Relaxed surfaces of Pb4SrSe5 (I4/m)

Miller indices refer to the conventional cell with roughly a = 9.7 Å, c = 6.1 Å. A slab's termination, or an adsorbate's site, needn't be the most stable one. Unless it was free, the lattice is the bulk crystal's, which may come from another functional.

A (001) slab (16 Pb, 20 Se and 4 Sr atoms), relaxed in r2SCAN+rVV10:
40
Lattice="9.7527 0 0 0 9.7527 0 0 0 24.6387" pbc="T T F"
Se 4.876 4.876 7.695
Sr 0 0 7.796
Se 2.907 0.97 7.777
Pb 5.844 1.994 7.794
Se 8.782 2.907 7.777
Pb 1.994 3.909 7.794
Pb 7.758 5.844 7.794
Se 0.97 6.845 7.777
Pb 3.909 7.758 7.794
Se 6.845 8.782 7.777
Pb 2.921 0.972 10.646
Se 5.847 1.949 10.635
Pb 8.781 2.921 10.646
Se 1.949 3.906 10.635
Se 7.803 5.847 10.635
Pb 0.972 6.832 10.646
Se 3.906 7.803 10.635
Pb 6.832 8.781 10.646
Sr 4.876 4.876 10.735
Se 0 0 10.793
Se 4.876 4.876 13.845
Sr 0 0 13.903
Se 2.927 0.97 14.003
Pb 5.848 1.956 13.993
Se 8.782 2.927 14.003
Pb 1.956 3.904 13.993
Pb 7.797 5.848 13.993
Se 0.97 6.826 14.003
Pb 3.904 7.797 13.993
Se 6.826 8.782 14.003
Pb 2.882 0.967 16.845
Pb 8.785 2.882 16.845
Sr 4.876 4.876 16.843
Pb 0.967 6.871 16.845
Pb 6.871 8.785 16.845
Se 0 0 16.944
Se 5.847 1.969 16.861
Se 1.969 3.906 16.861
Se 7.784 5.847 16.861
Se 3.906 7.784 16.861

A (130) slab (16 Pb, 20 Se and 4 Sr atoms), relaxed in r2SCAN+rVV10:
40
Lattice="6.1591 0 0 3.0796 15.4203 0 0 0 24.6722" pbc="T T F"
Se 0 0.001 7.732
Se 3.08 9.242 7.742
Se 6.159 12.328 7.728
Pb 6.159 3.016 7.832
Se 3.08 3.089 7.78
Se 6.159 6.187 7.767
Sr 6.159 9.259 7.755
Pb 3.08 12.408 7.826
Pb 6.159 15.404 7.816
Pb 3.08 6.152 7.857
Pb 3.08 3.043 10.661
Se 6.159 3.083 10.701
Se 3.08 6.168 10.743
Pb 6.159 6.209 10.662
Pb 3.08 9.278 10.651
Se 3.08 12.347 10.696
Pb 6.159 12.296 10.676
Se 6.159 15.407 10.692
Sr 6.159 0.005 10.77
Se 6.159 9.248 10.764
Se 0 0.001 13.929
Sr 3.08 6.164 13.902
Se 6.159 12.34 13.908
Se 3.08 3.085 13.971
Pb 6.159 3.126 14.011
Se 6.159 6.182 13.98
Se 3.08 9.241 13.977
Pb 6.159 9.292 13.996
Pb 3.08 12.311 14.021
Pb 6.159 15.38 14.01
Pb 6.159 0.016 16.815
Pb 3.08 3.152 16.84
Pb 3.08 9.18 16.846
Se 6.159 3.079 16.892
Se 3.08 6.167 16.94
Pb 6.159 6.185 16.856
Se 6.159 9.261 16.944
Se 3.08 12.346 16.93
Sr 6.159 12.329 16.917
Se 6.159 15.402 16.906

A (110) slab (8 Pb, 10 Se and 2 Sr atoms), relaxed in r2SCAN+rVV10:
20
Lattice="6.1591 0 0 3.0796 6.8962 0 0 0 27.8287" pbc="T T F"
Se 3.08 5.491 7.752
Pb 6.159 5.465 7.943
Se 6.159 2.88 9.086
Pb 3.08 3.038 9.1
Sr 6.159 0.058 10.387
Se 6.159 6.841 10.485
Pb 6.159 4.141 11.835
Se 3.08 4.155 11.806
Pb 3.08 1.332 13.247
Se 6.159 1.338 13.223
Pb 3.08 5.564 14.582
Se 6.159 5.558 14.606
Se 3.08 2.742 16.023
Pb 6.159 2.755 15.994
Se 6.159 0.055 17.344
Sr 6.159 6.839 17.442
Pb 3.08 3.858 18.729
Se 6.159 4.017 18.743
Pb 6.159 1.431 19.885
Se 3.08 1.405 20.076

A (112) slab (16 Pb, 20 Se and 4 Sr atoms), relaxed in r2SCAN+rVV10:
40
Lattice="7.5525 0 0 0 13.7924 0 0 0 27.2077" pbc="T T F"
Pb 4.054 12.513 7.943
Se 5.023 1.308 8.354
Se 6.244 11.088 8.893
Pb 6.468 4.139 9.056
Se 0.065 6.809 9.379
Sr 7.499 13.789 9.504
Se 1.204 2.765 10.02
Pb 1.185 9.516 9.994
Se 2.566 12.404 10.361
Pb 2.386 5.612 10.528
Pb 3.872 1.371 10.983
Se 3.695 8.331 11.157
Pb 5.066 11.006 11.513
Se 5.141 4.09 11.553
Sr 6.274 6.913 12.104
Se 6.289 0.017 12.25
Se 0.052 9.661 12.59
Pb 0.042 2.756 12.73
Se 1.302 5.549 13.176
Pb 1.255 12.419 13.411
Pb 2.531 8.269 13.797
Se 2.484 1.347 14.032
Pb 3.743 4.14 14.478
Se 3.733 11.028 14.617
Se 5.05 6.879 14.958
Sr 5.064 13.776 15.103
Se 6.197 2.807 15.654
Pb 6.272 9.683 15.695
Se 0.091 12.358 16.051
Pb 7.466 5.525 16.224
Pb 1.399 1.284 16.68
Se 1.22 8.284 16.847
Se 2.582 4.131 17.188
Pb 2.601 11.173 17.214
Sr 3.839 6.899 17.703
Se 3.72 0.087 17.829
Pb 4.87 2.757 18.152
Se 5.094 9.6 18.315
Se 6.315 5.588 18.854
Pb 7.284 8.176 19.264
